Relaxed structures from a DFT study of an N vacancy near the interface of pseudomorphic Al0.25Ga0.75N on GaN(0001)

They can include metastable forms and reference structures, such as a clean host or a free molecule. Learned potentials proposed many of the starting structures, and made any amorphous part.

A periodic cell (Al20Ga140N159, charge +2, net moment 1 μB), relaxed in r2SCAN:
319
Lattice="12.7344 0 0 0 11.0283 0 0 0 25.7721" pbc="T T T"
N -0.001 1.84 0.719
N 3.182 1.838 0.672
N 6.366 1.84 0.716
N 9.55 1.838 0.672
N 1.589 4.594 0.719
N 4.776 4.594 0.717
N 7.957 4.594 0.717
N 11.143 4.594 0.719
N -0.001 7.352 0.673
N 3.182 7.354 0.717
N 6.366 7.352 0.671
N 9.55 7.354 0.717
N 1.592 10.108 0.717
N 4.773 10.108 0.716
N 7.959 10.108 0.716
N 11.14 10.108 0.717
Ga 1.596 0.922 1.34
Ga 4.769 0.922 1.338
Ga 7.963 0.922 1.338
Ga 11.136 0.922 1.34
Ga 3.183 3.67 1.339
Ga 6.366 3.676 1.349
Ga 9.549 3.67 1.339
Ga 1.586 6.436 1.34
Ga 4.779 6.436 1.338
Ga 7.952 6.436 1.338
Ga 11.146 6.436 1.34
Ga -0.001 9.184 1.338
Ga 3.183 9.19 1.35
Ga 6.366 9.184 1.338
Ga 9.549 9.19 1.35
Ga 12.733 3.676 1.353
N 1.592 0.92 3.299
N 4.772 0.92 3.296
N 7.959 0.92 3.296
N 11.14 0.92 3.299
N 3.182 3.674 3.299
N 6.366 3.676 3.303
N 9.55 3.674 3.299
N 12.733 3.676 3.308
N 1.589 6.434 3.299
N 4.776 6.434 3.296
N 7.956 6.434 3.296
N 11.143 6.434 3.299
N 3.183 9.19 3.303
N 6.366 9.188 3.295
N 9.549 9.19 3.303
N 12.733 9.188 3.297
Ga -0.001 1.836 3.927
Ga 3.184 1.837 3.928
Ga 6.366 1.837 3.925
Ga 9.548 1.837 3.928
Ga 1.592 4.596 3.927
Ga 4.775 4.596 3.924
Ga 7.957 4.596 3.924
Ga 11.14 4.596 3.927
Ga -0.001 7.353 3.928
Ga 3.184 7.352 3.925
Ga 6.366 7.353 3.928
Ga 9.548 7.352 3.925
Ga 1.59 10.108 3.925
Ga 4.776 10.109 3.925
Ga 7.956 10.109 3.925
Ga 11.142 10.108 3.925
N -0.001 1.837 5.895
N 3.184 1.837 5.889
N 6.366 1.838 5.886
N 9.548 1.837 5.89
N 1.591 4.595 5.895
N 4.775 4.596 5.887
N 7.957 4.596 5.887
N 11.141 4.595 5.895
N -0.001 7.353 5.89
N 3.184 7.352 5.887
N 6.366 7.352 5.888
N 9.548 7.352 5.887
N 1.591 10.108 5.887
N 4.775 10.109 5.886
N 7.957 10.109 5.886
N 11.141 10.108 5.887
Ga 1.595 0.915 6.507
Ga 4.777 0.917 6.511
Ga 7.955 0.917 6.511
Ga 11.137 0.915 6.507
Ga -0.001 3.676 6.508
Ga 3.188 3.675 6.506
Ga 6.366 3.675 6.511
Ga 9.544 3.675 6.507
Ga 1.593 6.438 6.507
Ga 4.776 6.433 6.511
Ga 7.956 6.433 6.512
Ga 11.139 6.438 6.507
Ga -0.001 9.192 6.511
Ga 3.185 9.191 6.511
Ga 6.366 9.19 6.512
Ga 9.547 9.19 6.511
N 1.595 0.915 8.477
N 4.775 0.918 8.475
N 7.956 0.918 8.475
N 11.137 0.915 8.477
N 3.188 3.674 8.477
N 6.366 3.675 8.477
N 9.544 3.674 8.477
N 12.733 3.676 8.5
N 1.592 6.439 8.477
N 4.775 6.433 8.475
N 7.957 6.433 8.476
N 11.139 6.439 8.477
N -0.001 9.191 8.477
N 3.184 9.191 8.478
N 6.366 9.19 8.474
N 9.548 9.191 8.478
Ga -0.001 1.816 9.065
Ga 3.189 1.834 9.096
Ga 6.366 1.836 9.101
Ga 9.543 1.834 9.096
Ga 1.61 4.606 9.065
Ga 4.78 4.598 9.099
Ga 7.952 4.598 9.099
Ga 11.122 4.606 9.065
Ga -0.001 7.356 9.096
Ga 3.19 7.355 9.099
Ga 6.366 7.355 9.1
Ga 9.542 7.355 9.099
Ga 1.593 10.103 9.099
Ga 4.779 10.11 9.101
Ga 7.954 10.11 9.101
Ga 11.139 10.103 9.099
N -0.001 1.824 11.076
N 3.184 1.838 11.062
N 6.366 1.835 11.065
N 9.549 1.837 11.062
N 1.603 4.602 11.076
N 4.772 4.598 11.066
N 7.96 4.597 11.066
N 11.13 4.602 11.076
N 3.184 7.349 11.067
N 9.549 7.349 11.067
N -0.001 7.353 11.063
N 6.366 7.352 11.061
N 1.588 10.11 11.067
N 4.778 10.111 11.065
N 7.955 10.111 11.065
N 11.144 10.11 11.067
Ga -0.001 3.676 11.441
Ga 1.608 0.911 11.687
Ga 4.779 0.916 11.699
Ga 7.953 0.915 11.699
Ga 11.124 0.91 11.687
Ga 3.199 3.666 11.687
Ga 6.366 3.673 11.681
Ga 9.533 3.666 11.687
Ga 4.78 6.436 11.697
Ga 7.952 6.436 11.697
Ga 1.592 6.452 11.688
Ga 11.14 6.452 11.687
Ga -0.001 9.192 11.697
Ga 3.188 9.192 11.681
Ga 6.366 9.188 11.7
Ga 9.544 9.192 11.681
N 6.366 3.669 13.634
N 3.184 9.194 13.634
N 9.548 9.193 13.634
N 1.623 0.941 13.657
N 4.74 0.939 13.662
N 7.992 0.939 13.662
N 11.109 0.942 13.657
N 3.179 3.635 13.656
N 9.553 3.635 13.656
N 4.805 6.45 13.663
N 7.926 6.449 13.663
N 1.554 6.45 13.657
N 11.177 6.451 13.657
N -0.001 9.151 13.664
N 6.366 9.156 13.663
Ga -0.001 1.659 14.344
Al 3.192 1.832 14.281
Ga 6.366 1.832 14.287
Al 9.54 1.832 14.282
Ga 4.802 4.603 14.29
Ga 7.93 4.603 14.29
Ga 1.746 4.684 14.343
Ga 10.985 4.685 14.344
Ga 3.208 7.372 14.29
Al 6.366 7.358 14.273
Ga 9.524 7.372 14.29
Al 12.733 7.357 14.282
Ga 1.599 10.081 14.291
Ga 4.781 10.113 14.287
Ga 7.951 10.113 14.287
Ga 11.133 10.081 14.291
N 3.183 1.838 16.164
N 9.549 1.838 16.164
N -0.001 1.876 16.233
N 6.366 1.873 16.237
N 1.558 4.577 16.233
N 4.804 4.576 16.236
N 7.929 4.576 16.236
N 11.174 4.577 16.233
N -0.001 7.354 16.164
N 3.181 7.387 16.236
N 6.366 7.35 16.163
N 9.552 7.387 16.236
N 1.622 10.094 16.237
N 4.743 10.09 16.237
N 7.989 10.09 16.237
N 11.11 10.093 16.237
Al -0.001 3.676 16.846
Ga 1.619 0.915 16.87
Ga 4.775 0.917 16.857
Ga 7.957 0.917 16.857
Ga 11.113 0.915 16.871
Ga 3.201 3.655 16.87
Al 6.366 3.672 16.852
Ga 9.53 3.655 16.87
Ga 4.784 6.438 16.858
Ga 7.948 6.438 16.859
Ga 1.583 6.46 16.871
Ga 11.149 6.46 16.87
Ga -0.001 9.189 16.861
Al 3.187 9.192 16.853
Ga 6.366 9.181 16.855
Al 9.544 9.192 16.853
N 6.366 3.676 18.734
N 12.733 3.676 18.722
N 3.181 9.19 18.734
N 9.551 9.19 18.734
N 1.622 0.939 18.805
N 4.74 0.938 18.803
N 7.992 0.938 18.803
N 11.11 0.939 18.805
N 3.18 3.638 18.805
N 9.551 3.638 18.805
N 1.557 6.45 18.805
N 4.806 6.452 18.803
N 7.925 6.452 18.803
N 11.175 6.451 18.805
N 6.366 9.152 18.803
N 12.733 9.152 18.804
Ga -0.001 1.847 19.425
Al 3.185 1.837 19.423
Ga 6.366 1.845 19.422
Al 9.547 1.837 19.423
Ga 1.583 4.59 19.425
Ga 4.783 4.594 19.424
Ga 7.949 4.594 19.424
Ga 11.148 4.591 19.424
Al -0.001 7.353 19.424
Ga 3.186 7.36 19.425
Al 6.366 7.354 19.418
Ga 9.546 7.36 19.425
Ga 1.597 10.103 19.426
Ga 4.769 10.105 19.421
Ga 7.963 10.105 19.421
Ga 11.134 10.102 19.426
N 3.182 1.838 21.301
N 9.55 1.838 21.301
N -0.001 7.352 21.301
N 6.366 7.351 21.299
N -0.001 1.878 21.369
N 6.366 1.876 21.369
N 1.556 4.575 21.369
N 4.806 4.576 21.37
N 7.925 4.576 21.37
N 11.176 4.575 21.368
N 3.182 7.39 21.37
N 9.55 7.39 21.37
N 1.623 10.091 21.371
N 4.741 10.09 21.369
N 7.991 10.09 21.369
N 11.109 10.091 21.371
Ga 1.597 0.923 21.985
Ga 4.768 0.922 21.983
Ga 7.964 0.922 21.983
Ga 11.134 0.923 21.985
Ga 3.182 3.668 21.984
Al 6.366 3.675 21.983
Ga 9.549 3.668 21.984
Al 12.733 3.676 21.986
Ga 1.584 6.437 21.985
Ga 4.782 6.437 21.984
Ga 7.95 6.437 21.984
Ga 11.148 6.437 21.985
Al 3.183 9.19 21.983
Ga 6.366 9.182 21.982
Al 9.549 9.19 21.983
Ga 12.733 9.182 21.985
N 1.625 0.939 23.933
N 4.739 0.939 23.932
N 7.993 0.939 23.932
N 11.107 0.939 23.933
N 3.182 3.636 23.933
N 9.55 3.636 23.933
N 6.366 3.676 23.87
N 12.733 3.676 23.872
N 1.556 6.452 23.933
N 4.809 6.453 23.933
N 7.923 6.453 23.933
N 11.176 6.452 23.933
N 12.733 9.15 23.934
N 3.182 9.19 23.87
N 6.366 9.15 23.932
N 9.55 9.19 23.87
Ga -0.001 1.842 24.541
Al 3.183 1.838 24.547
Ga 6.366 1.842 24.538
Al 9.55 1.838 24.547
Ga 1.587 4.592 24.541
Ga 4.778 4.593 24.539
Ga 7.954 4.593 24.539
Ga 11.145 4.593 24.541
Al -0.001 7.352 24.548
Ga 3.183 7.357 24.539
Al 6.366 7.352 24.547
Ga 9.55 7.357 24.539
Ga 1.595 10.107 24.539
Ga 4.77 10.107 24.538
Ga 7.961 10.107 24.538
Ga 11.137 10.107 24.539

A periodic cell (Al20Ga140N159, charge +3), relaxed in r2SCAN:
319
Lattice="12.7344 0 0 0 11.0283 0 0 0 25.7721" pbc="T T T"
N -0.001 1.841 0.723
N 3.182 1.838 0.676
N 6.366 1.84 0.718
N 9.55 1.838 0.676
N 1.588 4.594 0.723
N 4.775 4.594 0.72
N 7.957 4.594 0.72
N 11.144 4.594 0.723
N -0.001 7.351 0.677
N 3.182 7.353 0.72
N 6.366 7.352 0.673
N 9.55 7.353 0.72
N 1.592 10.109 0.721
N 4.773 10.108 0.718
N 7.959 10.108 0.718
N 11.14 10.109 0.721
Ga 1.595 0.922 1.342
Ga 4.769 0.921 1.338
Ga 7.962 0.921 1.338
Ga 11.136 0.922 1.342
Ga 3.182 3.67 1.341
Ga 6.366 3.675 1.35
Ga 9.55 3.67 1.341
Ga 1.586 6.436 1.342
Ga 4.78 6.436 1.338
Ga 7.952 6.436 1.338
Ga 11.146 6.436 1.342
Ga -0.001 9.184 1.339
Ga 6.366 9.184 1.338
Ga 12.733 3.676 1.356
Ga 3.183 9.19 1.35
Ga 9.549 9.19 1.35
N 1.591 0.92 3.303
N 4.773 0.919 3.296
N 7.959 0.919 3.296
N 11.141 0.92 3.303
N 3.181 3.675 3.302
N 6.366 3.675 3.304
N 9.55 3.675 3.302
N 12.733 3.676 3.314
N 1.589 6.433 3.303
N 4.777 6.434 3.296
N 7.955 6.434 3.296
N 11.143 6.433 3.303
N 3.183 9.19 3.304
N 6.366 9.188 3.296
N 9.549 9.19 3.304
N 12.733 9.188 3.298
Ga -0.001 1.837 3.928
Ga 3.185 1.837 3.923
Ga 6.366 1.837 3.921
Ga 9.547 1.837 3.923
Ga 1.592 4.595 3.927
Ga 4.776 4.597 3.92
Ga 7.956 4.597 3.92
Ga 11.14 4.595 3.927
Ga -0.001 7.353 3.924
Ga 3.185 7.352 3.92
Ga 6.366 7.353 3.925
Ga 9.547 7.352 3.92
Ga 1.591 10.107 3.921
Ga 4.776 10.109 3.921
Ga 7.956 10.109 3.921
Ga 11.141 10.107 3.921
N -0.001 1.838 5.904
N 3.186 1.836 5.887
N 6.366 1.838 5.885
N 9.546 1.836 5.887
N 1.59 4.595 5.904
N 4.776 4.597 5.885
N 7.956 4.597 5.885
N 11.142 4.595 5.904
N -0.001 7.355 5.888
N 3.186 7.353 5.885
N 6.366 7.352 5.887
N 9.546 7.353 5.885
N 1.591 10.106 5.886
N 4.776 10.109 5.885
N 7.956 10.109 5.885
N 11.141 10.106 5.886
Ga 1.6 0.912 6.496
Ga 4.779 0.916 6.505
Ga 7.953 0.916 6.505
Ga 11.132 0.912 6.496
Ga 3.193 3.672 6.496
Ga 6.366 3.674 6.504
Ga 9.539 3.672 6.496
Ga 12.733 3.676 6.508
Ga 1.594 6.444 6.496
Ga 4.777 6.434 6.505
Ga 7.955 6.434 6.505
Ga 11.138 6.444 6.496
Ga -0.001 9.193 6.504
Ga 3.187 9.191 6.504
Ga 6.366 9.19 6.506
Ga 9.545 9.191 6.504
N 1.603 0.909 8.471
N 4.776 0.918 8.472
N 7.955 0.918 8.472
N 11.129 0.909 8.471
N 3.197 3.67 8.47
N 6.366 3.673 8.475
N 9.535 3.67 8.47
N 12.733 3.676 8.538
N 1.594 6.449 8.471
N 4.776 6.433 8.473
N 7.956 6.432 8.473
N 11.137 6.449 8.471
N 3.187 9.191 8.476
N 6.366 9.19 8.472
N 9.545 9.191 8.476
N 12.733 9.192 8.475
Ga -0.001 1.785 9.033
Ga 1.637 4.621 9.032
Ga 11.095 4.621 9.032
Ga 3.193 1.832 9.088
Ga 6.366 1.835 9.093
Ga 9.539 1.832 9.088
Ga 4.785 4.599 9.09
Ga 7.947 4.599 9.09
Ga -0.001 7.359 9.088
Ga 3.196 7.359 9.091
Ga 6.366 7.356 9.092
Ga 9.537 7.359 9.091
Ga 1.596 10.098 9.091
Ga 4.781 10.111 9.093
Ga 7.951 10.111 9.093
Ga 11.136 10.098 9.091
N -0.001 1.811 11.066
N 3.183 1.838 11.061
N 6.366 1.834 11.062
N 9.55 1.838 11.061
N 1.614 4.609 11.065
N 4.773 4.598 11.063
N 7.96 4.598 11.063
N 11.119 4.608 11.066
N 3.185 7.349 11.063
N 9.547 7.349 11.063
N -0.001 7.351 11.062
N 6.366 7.354 11.058
N 1.588 10.107 11.065
N 4.779 10.113 11.061
N 7.953 10.113 11.061
N 11.144 10.107 11.065
Ga -0.001 3.676 11.194
Ga 1.611 0.908 11.674
Ga 4.781 0.915 11.693
Ga 7.951 0.915 11.693
Ga 11.121 0.908 11.674
Ga 3.202 3.665 11.674
Ga 6.366 3.67 11.667
Ga 9.53 3.665 11.674
Ga 4.782 6.436 11.687
Ga 7.95 6.436 11.687
Ga 1.594 6.455 11.674
Ga 11.138 6.455 11.674
Ga -0.001 9.192 11.689
Ga 3.193 9.193 11.668
Ga 6.366 9.189 11.693
Ga 9.539 9.193 11.668
N 6.366 3.661 13.624
N 3.195 9.198 13.624
N 9.536 9.198 13.624
N 1.63 0.933 13.652
N 4.739 0.942 13.66
N 7.993 0.942 13.66
N 11.102 0.933 13.652
N 3.186 3.633 13.651
N 9.546 3.633 13.651
N 4.808 6.447 13.659
N 7.925 6.447 13.659
N 1.56 6.461 13.652
N 11.172 6.461 13.652
N 12.733 9.148 13.663
N 6.366 9.157 13.659
Al 3.196 1.83 14.288
Ga 6.366 1.827 14.288
Al 9.536 1.829 14.288
Ga 4.829 4.603 14.289
Ga 7.903 4.603 14.29
Al -0.001 7.357 14.289
Ga 3.231 7.395 14.29
Al 6.366 7.363 14.272
Ga 9.501 7.395 14.29
Ga 1.614 10.055 14.291
Ga 4.789 10.119 14.287
Ga 7.943 10.119 14.287
Ga 11.118 10.055 14.291
Ga -0.001 1.464 14.405
Ga 1.915 4.782 14.404
Ga 10.817 4.782 14.405
N 3.184 1.837 16.166
N 9.548 1.837 16.166
N -0.001 1.871 16.233
N 6.366 1.874 16.235
N 1.562 4.58 16.233
N 4.803 4.575 16.233
N 7.929 4.575 16.233
N 11.17 4.58 16.233
N 6.366 7.349 16.159
N -0.001 7.356 16.167
N 3.181 7.387 16.233
N 9.552 7.387 16.233
N 1.622 10.094 16.235
N 4.744 10.09 16.235
N 7.988 10.09 16.235
N 11.11 10.094 16.235
Al 12.733 3.677 16.843
Ga 1.634 0.911 16.89
Ga 4.78 0.914 16.864
Ga 7.952 0.914 16.864
Ga 11.098 0.91 16.89
Ga 3.213 3.645 16.889
Ga 9.519 3.645 16.889
Al 6.366 3.67 16.859
Ga 4.787 6.439 16.865
Ga 7.945 6.439 16.865
Ga 1.581 6.474 16.89
Ga 11.151 6.475 16.89
Ga -0.001 9.193 16.87
Al 3.191 9.193 16.859
Ga 6.366 9.18 16.86
Al 9.54 9.193 16.86
N 6.366 3.677 18.735
N 12.733 3.676 18.712
N 3.18 9.19 18.736
N 9.551 9.19 18.736
N 1.623 0.939 18.812
N 4.741 0.938 18.804
N 7.991 0.938 18.804
N 11.109 0.939 18.812
N 3.181 3.638 18.811
N 9.551 3.638 18.811
N 1.557 6.451 18.811
N 4.806 6.452 18.803
N 7.926 6.452 18.803
N 11.175 6.452 18.811
N 6.366 9.152 18.802
N 12.733 9.152 18.806
Ga -0.001 1.848 19.433
Al 3.188 1.835 19.434
Ga 6.366 1.845 19.43
Al 9.544 1.835 19.434
Ga 1.583 4.59 19.433
Ga 4.786 4.595 19.434
Ga 7.946 4.595 19.434
Ga 11.149 4.59 19.433
Al -0.001 7.356 19.435
Ga 3.189 7.362 19.434
Al 6.366 7.354 19.424
Ga 9.543 7.362 19.434
Ga 1.598 10.1 19.436
Ga 4.77 10.105 19.429
Ga 7.962 10.105 19.429
Ga 11.134 10.1 19.436
N 3.182 1.838 21.306
N 9.55 1.838 21.306
N -0.001 7.353 21.307
N 6.366 7.351 21.301
N -0.001 1.878 21.371
N 6.366 1.876 21.372
N 1.556 4.575 21.37
N 4.807 4.576 21.373
N 7.925 4.576 21.373
N 11.176 4.575 21.37
N 3.182 7.39 21.374
N 9.55 7.39 21.374
N 1.623 10.091 21.375
N 4.741 10.09 21.371
N 7.991 10.09 21.371
N 11.109 10.091 21.375
Ga 1.598 0.924 21.992
Ga 4.769 0.922 21.991
Ga 7.963 0.922 21.991
Ga 11.134 0.923 21.992
Ga 3.183 3.668 21.992
Al 6.366 3.675 21.99
Ga 9.549 3.668 21.992
Al 12.733 3.676 21.993
Ga 1.584 6.437 21.992
Ga 4.782 6.438 21.991
Ga 7.949 6.438 21.991
Ga 11.148 6.437 21.992
Ga -0.001 9.183 21.995
Al 3.183 9.191 21.99
Ga 6.366 9.182 21.988
Al 9.548 9.191 21.99
N 1.624 0.94 23.937
N 4.739 0.939 23.936
N 7.993 0.939 23.936
N 11.108 0.939 23.937
N 3.181 3.636 23.936
N 9.55 3.636 23.937
N 6.366 3.676 23.873
N 12.733 3.676 23.875
N 1.556 6.452 23.937
N 4.809 6.453 23.936
N 7.923 6.453 23.936
N 11.176 6.452 23.937
N 12.733 9.15 23.939
N 3.182 9.19 23.874
N 6.366 9.15 23.934
N 9.55 9.19 23.874
Ga -0.001 1.843 24.546
Ga 6.366 1.843 24.542
Ga 1.587 4.592 24.546
Ga 4.778 4.593 24.543
Ga 7.954 4.593 24.543
Ga 11.146 4.592 24.546
Ga 3.183 7.357 24.543
Ga 9.55 7.357 24.544
Ga 1.595 10.107 24.544
Ga 4.771 10.106 24.542
Ga 7.961 10.107 24.542
Ga 11.137 10.107 24.544
Al 3.182 1.838 24.552
Al 9.55 1.838 24.552
Al -0.001 7.351 24.553
Al 6.366 7.353 24.55

A periodic cell (Al20Ga140N159, charge -2, net moment 1 μB), relaxed in r2SCAN:
319
Lattice="12.7344 0 0 0 11.0283 0 0 0 25.7721" pbc="T T T"
N 0 1.842 0.706
N 3.184 1.84 0.66
N 6.368 1.842 0.708
N 9.551 1.839 0.662
N 1.591 4.596 0.706
N 4.778 4.596 0.707
N 7.959 4.596 0.708
N 11.145 4.596 0.707
N 0 7.354 0.661
N 3.184 7.357 0.706
N 6.369 7.354 0.661
N 9.551 7.356 0.709
N 1.594 10.11 0.705
N 4.775 10.11 0.707
N 7.962 10.11 0.711
N 11.141 10.11 0.709
Ga 1.597 0.924 1.334
Ga 4.771 0.924 1.336
Ga 7.966 0.924 1.339
Ga 11.138 0.924 1.338
Ga 0.001 3.678 1.347
Ga 3.185 3.672 1.334
Ga 6.37 3.678 1.348
Ga 9.552 3.672 1.337
Ga 1.588 6.439 1.335
Ga 4.782 6.439 1.334
Ga 7.956 6.438 1.338
Ga 11.149 6.438 1.336
Ga 0.001 9.187 1.337
Ga 3.184 9.194 1.347
Ga 6.368 9.186 1.338
Ga 9.553 9.192 1.352
N 1.599 0.926 3.287
N 4.782 0.925 3.289
N 7.97 0.925 3.294
N 11.147 0.926 3.292
N 0.008 3.682 3.296
N 3.193 3.679 3.288
N 6.379 3.681 3.298
N 9.56 3.678 3.291
N 1.597 6.442 3.289
N 4.787 6.442 3.287
N 7.967 6.439 3.292
N 11.151 6.439 3.289
N 0.006 9.196 3.291
N 3.19 9.2 3.296
N 6.375 9.194 3.292
N 9.559 9.195 3.302
Ga 0.007 1.843 3.933
Ga 3.19 1.841 3.932
Ga 6.376 1.843 3.934
Ga 9.56 1.845 3.943
Ga 1.602 4.602 3.928
Ga 4.786 4.603 3.927
Ga 7.972 4.601 3.937
Ga 11.15 4.602 3.933
Ga 0.005 7.36 3.934
Ga 3.194 7.361 3.927
Ga 6.378 7.358 3.937
Ga 9.56 7.356 3.938
Ga 1.597 10.117 3.935
Ga 4.785 10.116 3.933
Ga 7.967 10.115 3.937
Ga 11.151 10.118 3.939
N 0.012 1.848 5.884
N 3.194 1.841 5.882
N 6.381 1.846 5.887
N 9.566 1.848 5.897
N 1.609 4.608 5.88
N 4.797 4.607 5.877
N 7.98 4.604 5.891
N 11.158 4.605 5.884
N 0.006 7.366 5.884
N 3.202 7.369 5.877
N 6.385 7.362 5.889
N 9.567 7.36 5.892
N 1.601 10.123 5.888
N 4.79 10.119 5.886
N 7.973 10.117 5.891
N 11.154 10.123 5.894
Ga 1.599 0.933 6.537
Ga 4.788 0.929 6.529
Ga 7.973 0.927 6.534
Ga 11.161 0.933 6.544
Ga 0.016 3.686 6.525
Ga 3.207 3.682 6.508
Ga 6.387 3.685 6.527
Ga 9.573 3.687 6.542
Ga 4.79 6.444 6.522
Ga 7.976 6.442 6.533
Ga 11.158 6.437 6.538
Ga 1.606 6.454 6.509
Ga 0.012 9.202 6.534
Ga 3.194 9.206 6.529
Ga 6.38 9.2 6.531
Ga 9.566 9.198 6.537
N 3.227 3.679 8.447
N 1.612 6.473 8.448
N 1.596 0.942 8.491
N 4.792 0.932 8.48
N 7.977 0.926 8.486
N 11.17 0.94 8.498
N 0.034 3.696 8.471
N 6.398 3.686 8.48
N 9.588 3.69 8.496
N 4.794 6.449 8.473
N 7.983 6.443 8.486
N 11.165 6.431 8.491
N 0.015 9.207 8.486
N 3.195 9.218 8.482
N 6.383 9.201 8.483
N 9.571 9.195 8.493
Ga 6.384 1.847 9.124
Ga 9.569 1.848 9.131
Ga 3.196 1.851 9.118
Ga 1.642 4.627 9.06
Ga 4.802 4.609 9.11
Ga 7.991 4.604 9.127
Ga 0.016 7.365 9.121
Ga 3.203 7.375 9.111
Ga 6.388 7.362 9.12
Ga 9.579 7.352 9.138
Ga 1.599 10.135 9.136
Ga 4.792 10.125 9.124
Ga 7.976 10.116 9.129
Ga 11.161 10.127 9.133
Ga 0.019 1.881 9.165
Ga 11.191 4.594 9.163
N 1.722 4.676 10.957
N 3.186 1.85 11.067
N 6.378 1.843 11.079
N 9.556 1.84 11.076
N 0.008 1.916 11.128
N 4.824 4.616 11.059
N 7.998 4.601 11.077
N 11.216 4.572 11.125
N 9.585 7.339 11.094
N 0.011 7.363 11.069
N 3.22 7.398 11.062
N 6.393 7.362 11.07
N 1.588 10.147 11.094
N 4.793 10.13 11.077
N 7.973 10.109 11.083
N 11.156 10.127 11.082
Ga 4.773 0.938 11.717
Ga 7.969 0.92 11.721
Ga 11.156 0.944 11.735
Ga 3.228 3.697 11.682
Ga 6.399 3.685 11.706
Ga 9.591 3.674 11.732
Ga 7.979 6.434 11.721
Ga 1.629 6.472 11.683
Ga 4.793 6.451 11.705
Ga 0.005 9.196 11.723
Ga 3.188 9.227 11.709
Ga 6.375 9.196 11.717
Ga 9.57 9.184 11.715
Ga 1.572 0.968 11.755
Ga 0.192 3.794 11.85
Ga 11.179 6.4 11.756
N 3.217 3.643 13.64
N 1.585 6.502 13.64
N 4.706 0.942 13.676
N 7.948 0.906 13.682
N 11.032 0.869 13.676
N 1.51 1.027 13.713
N 9.474 3.601 13.674
N 6.35 3.673 13.651
N 11.206 6.313 13.714
N 7.921 6.437 13.68
N 4.804 6.466 13.666
N 6.349 9.15 13.677
N 9.542 9.126 13.662
N 12.714 9.135 13.682
N 3.156 9.234 13.656
Ga 1.495 4.554 14.024
Ga 6.335 1.835 14.284
Al 9.506 1.808 14.281
Al 3.132 1.858 14.267
Ga 4.761 4.605 14.278
Ga 7.939 4.583 14.293
Al 6.365 7.349 14.274
Ga 9.579 7.273 14.294
Al 12.731 7.313 14.27
Ga 3.177 7.377 14.277
Ga 4.758 10.12 14.288
Ga 7.954 10.077 14.289
Ga 11.121 10.075 14.294
Ga 1.54 10.159 14.288
Ga 12.507 2.006 14.363
Ga 11.194 4.309 14.362
N 1.494 4.543 16.12
N 3.157 1.828 16.165
N 9.521 1.82 16.183
N 6.341 1.865 16.246
N 4.777 4.573 16.239
N 6.352 7.343 16.171
N 12.713 7.34 16.167
N 3.166 7.378 16.238
N 1.603 10.08 16.245
N 4.726 10.084 16.248
N 12.702 1.829 16.33
N 7.896 4.565 16.255
N 11.122 4.57 16.328
N 9.532 7.37 16.252
N 7.972 10.076 16.25
N 11.088 10.067 16.257
Ga 1.574 0.907 16.848
Ga 4.74 0.92 16.841
Ga 7.937 0.908 16.848
Ga 3.125 3.672 16.789
Al 6.334 3.668 16.84
Al 12.7 3.655 16.832
Ga 1.561 6.392 16.788
Ga 4.761 6.429 16.837
Ga 7.936 6.422 16.848
Ga 11.129 6.423 16.85
Al 3.161 9.179 16.834
Ga 6.347 9.173 16.845
Al 9.531 9.169 16.844
Ga 12.719 9.166 16.843
Ga 11.102 0.893 16.87
Ga 9.511 3.651 16.869
N 6.344 3.667 18.735
N 12.722 3.669 18.738
N 3.167 9.18 18.73
N 9.531 9.178 18.74
N 1.614 0.924 18.815
N 4.723 0.931 18.803
N 7.969 0.926 18.81
N 11.081 0.921 18.828
N 3.156 3.634 18.772
N 9.522 3.622 18.828
N 1.543 6.433 18.771
N 4.793 6.445 18.799
N 7.908 6.442 18.81
N 11.159 6.449 18.817
N 6.349 9.143 18.806
N 12.72 9.141 18.806
Al 3.165 1.837 19.394
Ga 6.346 1.836 19.405
Al 9.527 1.824 19.419
Ga 12.718 1.835 19.396
Ga 1.569 4.583 19.398
Ga 4.753 4.582 19.39
Ga 7.929 4.583 19.411
Ga 11.132 4.583 19.397
Ga 3.161 7.345 19.388
Al 6.349 7.343 19.404
Ga 9.535 7.348 19.41
Al 12.725 7.339 19.395
Ga 1.583 10.097 19.405
Ga 4.75 10.098 19.401
Ga 7.947 10.095 19.408
Ga 11.121 10.089 19.411
N 3.173 1.838 21.288
N 9.535 1.829 21.306
N 6.354 7.347 21.294
N 12.728 7.344 21.289
N 6.354 1.871 21.366
N 12.722 1.87 21.363
N 1.548 4.571 21.361
N 4.793 4.57 21.356
N 7.91 4.571 21.37
N 11.163 4.569 21.364
N 3.17 7.384 21.354
N 9.538 7.384 21.37
N 1.614 10.083 21.366
N 4.73 10.085 21.363
N 7.98 10.083 21.368
N 11.098 10.079 21.371
Ga 1.587 0.919 21.961
Ga 4.755 0.919 21.964
Ga 7.951 0.916 21.972
Ga 11.126 0.915 21.967
Ga 3.171 3.665 21.965
Al 6.352 3.671 21.967
Ga 9.539 3.664 21.967
Al 12.723 3.67 21.963
Ga 1.576 6.431 21.965
Ga 4.768 6.431 21.961
Ga 7.94 6.432 21.97
Ga 11.141 6.43 21.963
Al 3.172 9.183 21.964
Ga 6.354 9.177 21.967
Al 9.539 9.183 21.972
Ga 12.725 9.174 21.966
N 1.622 0.938 23.921
N 4.734 0.937 23.922
N 7.987 0.937 23.928
N 11.102 0.936 23.925
N 3.178 3.634 23.923
N 9.544 3.634 23.925
N 6.36 3.674 23.86
N 12.729 3.674 23.858
N 1.552 6.451 23.923
N 4.805 6.451 23.92
N 7.918 6.451 23.926
N 11.173 6.452 23.922
N 6.361 9.148 23.924
N 12.729 9.147 23.924
N 3.179 9.187 23.857
N 9.544 9.188 23.864
Al 3.178 1.836 24.535
Ga 6.361 1.841 24.529
Al 9.546 1.836 24.537
Ga 12.73 1.841 24.526
Ga 1.582 4.591 24.527
Ga 4.774 4.592 24.527
Ga 7.949 4.591 24.528
Ga 11.142 4.591 24.527
Ga 3.179 7.355 24.527
Al 6.362 7.35 24.536
Ga 9.546 7.354 24.529
Al 12.73 7.35 24.536
Ga 1.591 10.105 24.525
Ga 4.766 10.105 24.527
Ga 7.957 10.105 24.532
Ga 11.134 10.105 24.529
